Relaxed structures from a DFT study of one K atom on free-standing monolayer 1T-HfS2 with two S vacancies, one in each face and as close as they can be

They can include metastable forms and reference structures, such as a clean host or a free molecule. Learned potentials proposed many of the starting structures, and made any amorphous part.

A slab (Hf16KS30, net moment 1 μB), relaxed in r2SCAN+rVV10:
47
Lattice="14.5334 0 0 -7.2667 12.5863 0 0 0 17" pbc="T T F"
S 0.877 2.585 6.143
S -4.592 12.057 6.143
S 11.75 2.607 6.195
S 4.619 2.669 6.156
S 9.941 5.742 6.215
S -0.954 5.753 6.199
S 2.747 5.766 6.177
S -2.764 8.888 6.199
S 0.893 8.909 6.225
S 8.131 8.876 6.194
S -0.902 12.086 6.177
S 8.175 2.631 6.294
S 6.364 5.769 6.294
S 4.534 8.968 6.324
S 2.764 12.032 6.324
Hf 2.836 1.64 7.41
Hf -0.968 1.764 7.548
Hf -6.225 10.87 7.548
Hf 0.909 4.747 7.595
Hf -0.939 7.851 7.62
Hf -2.703 11.004 7.595
Hf 6.383 1.573 7.72
Hf 9.959 1.58 7.716
Hf 4.552 4.745 7.72
Hf 11.749 4.766 7.668
Hf 2.67 7.799 7.66
Hf 6.346 7.839 7.716
Hf 10 7.796 7.668
Hf 0.82 11.003 7.66
Hf 8.168 4.718 7.772
Hf 4.291 10.871 7.904
S 4.424 0.531 9.024
S 11.956 0.51 9.037
S 2.67 3.569 9.025
S 6.417 10.104 9.037
S -0.867 3.604 9.103
S -2.719 6.823 9.13
S 0.864 6.778 9.083
S -0.967 9.95 9.083
S -4.581 10.037 9.102
S 8.154 0.503 9.162
S 6.332 3.658 9.187
S 10.014 3.66 9.168
S 4.511 6.814 9.162
S 8.174 6.846 9.168
S 2.602 9.896 9.264
K 0.056 0.032 10.857

A slab (Hf16KS30, net moment 1 μB), relaxed in r2SCAN+rVV10:
47
Lattice="14.5334 0 0 -7.2667 12.5863 0 0 0 17" pbc="T T F"
S 4.649 2.704 6.124
S 0.839 2.607 6.156
S -0.967 5.77 6.239
S 2.738 5.78 6.196
S -2.77 8.893 6.239
S -4.607 12.038 6.156
S -0.909 12.097 6.196
S 11.78 2.622 6.269
S 8.202 2.652 6.321
S 6.381 5.806 6.321
S 9.951 5.764 6.268
S 0.884 8.921 6.257
S 8.144 8.919 6.269
S 4.529 8.984 6.359
S 2.761 12.046 6.359
Hf 2.835 1.656 7.314
Hf -0.955 1.765 7.649
Hf 0.901 4.768 7.614
Hf -6.233 10.905 7.649
Hf -2.703 11.011 7.613
Hf 6.394 1.601 7.711
Hf 4.567 4.766 7.711
Hf 11.753 4.781 7.729
Hf 2.67 7.814 7.687
Hf 10 7.817 7.729
Hf -0.939 7.868 7.665
Hf 0.819 11.02 7.686
Hf 9.976 1.586 7.765
Hf 8.176 4.739 7.806
Hf 6.345 7.876 7.765
Hf 4.287 10.885 7.95
S 4.403 0.57 9.014
S 2.678 3.557 9.014
S 11.955 0.512 9.079
S 0.869 6.789 9.116
S -0.969 9.974 9.115
S 6.404 10.126 9.079
S 8.138 0.525 9.183
S -0.846 3.636 9.164
S 6.318 3.667 9.196
S 10.007 3.675 9.214
S -2.714 6.843 9.185
S 4.507 6.814 9.183
S 8.169 6.857 9.214
S -4.557 10.065 9.164
S 2.587 9.904 9.295
K 1.785 1.047 10.876
